Relaxed structures: Fm-3m Al(100) on P63/mmc PdTe(10-10)

6 cells of Al(100) on 2 of PdTe(10-10), with [011] along [0001]; the film is strained by +1.5% and −1.2% in the plane and +0.0% along its normal. The learned potential PET-MAD placed the film on the substrate, for up to three pairs of terminations. DFT then relaxed up to 6 Å on each side of the interface, with the rest of the substrate held and the rest of the film rigid, and the same atoms of each slab alone.

The interface (Al36Pd16Te16), relaxed in r2SCAN+rVV10:
68
Lattice="0 5.7084 0 -8.3402 0 0 0 0 38.4" pbc="T T F"
Te -8.333 1.414 6.642
Te -4.163 1.414 6.642
Pd -6.25 0.009 7.847
Pd -2.08 0.009 7.847
Pd -6.248 2.82 7.841
Pd -2.078 2.82 7.841
Te -8.335 4.269 8.861
Te -4.165 4.269 8.861
Te -6.254 1.422 10.238
Te -2.084 1.422 10.238
Pd -4.171 2.861 11.369
Pd -0.001 2.861 11.369
Pd -4.17 5.695 11.367
Pd 0 5.695 11.367
Te -6.255 4.281 12.564
Te -2.085 4.281 12.564
Te -4.17 1.427 13.768
Te 0 1.427 13.768
Pd -6.255 0.025 14.99
Pd -2.084 0.053 14.989
Pd -6.255 2.867 14.99
Pd -2.083 2.882 14.977
Te -4.157 4.296 16.067
Te -0.009 4.299 16.073
Te -6.246 1.494 17.39
Te -2.078 1.547 17.409
Pd -4.132 0.07 18.318
Pd -0.017 0.074 18.326
Te -6.243 4.404 19.376
Te -2.075 4.543 19.654
Pd -7.667 1.932 20.221
Pd -4.768 1.931 20.222
Al -6.217 0.382 21.659
Al -3.438 0.416 21.674
Al -0.66 0.415 21.667
Al -3.442 3.211 21.845
Al -0.652 3.214 21.841
Al -6.215 3.194 21.885
Al -2.044 1.77 23.722
Al -7.611 4.718 23.707
Al -4.82 4.718 23.709
Al -7.602 1.801 23.838
Al -4.828 1.801 23.842
Al -2.045 4.678 23.767
Al -6.214 0.38 25.815
Al -3.424 0.389 25.798
Al -0.662 0.389 25.797
Al -3.427 3.237 25.784
Al -0.661 3.236 25.783
Al -6.214 3.251 25.801
Al -7.604 1.81 27.804
Al -4.824 1.81 27.804
Al -2.044 1.81 27.804
Al -7.604 4.664 27.804
Al -4.824 4.664 27.804
Al -2.044 4.664 27.804
Al -6.217 0.383 29.815
Al -3.437 0.383 29.815
Al -0.657 0.383 29.815
Al -6.217 3.237 29.815
Al -3.437 3.237 29.815
Al -0.657 3.237 29.815
Al -7.607 1.807 31.842
Al -4.827 1.807 31.842
Al -2.047 1.807 31.842
Al -7.607 4.662 31.842
Al -4.827 4.662 31.842
Al -2.047 4.662 31.842

The strained slab of Fm-3m Al(100) alone (Al36), relaxed in r2SCAN+rVV10:
36
Lattice="0 5.7084 0 -8.3402 0 0 0 0 24" pbc="T T F"
Al -6.208 0.401 6.963
Al -3.428 0.4 6.963
Al -0.648 0.401 6.963
Al -6.208 3.255 6.963
Al -3.428 3.255 6.963
Al -0.648 3.256 6.963
Al -7.598 1.828 8.969
Al -4.818 1.828 8.969
Al -2.038 1.828 8.969
Al -7.598 4.682 8.969
Al -4.817 4.682 8.969
Al -2.037 4.682 8.969
Al -6.207 0.401 10.99
Al -3.427 0.401 10.99
Al -0.647 0.401 10.99
Al -6.207 3.255 10.99
Al -3.427 3.255 10.99
Al -0.647 3.255 10.99
Al -7.596 1.828 13.009
Al -4.816 1.828 13.009
Al -2.036 1.828 13.009
Al -7.596 4.683 13.009
Al -4.816 4.683 13.009
Al -2.036 4.683 13.009
Al -6.209 0.401 15.02
Al -3.429 0.401 15.02
Al -0.649 0.401 15.02
Al -6.209 3.255 15.02
Al -3.429 3.255 15.02
Al -0.649 3.255 15.02
Al -7.599 1.826 17.047
Al -4.819 1.826 17.047
Al -2.039 1.826 17.047
Al -7.599 4.68 17.047
Al -4.819 4.68 17.047
Al -2.039 4.68 17.047
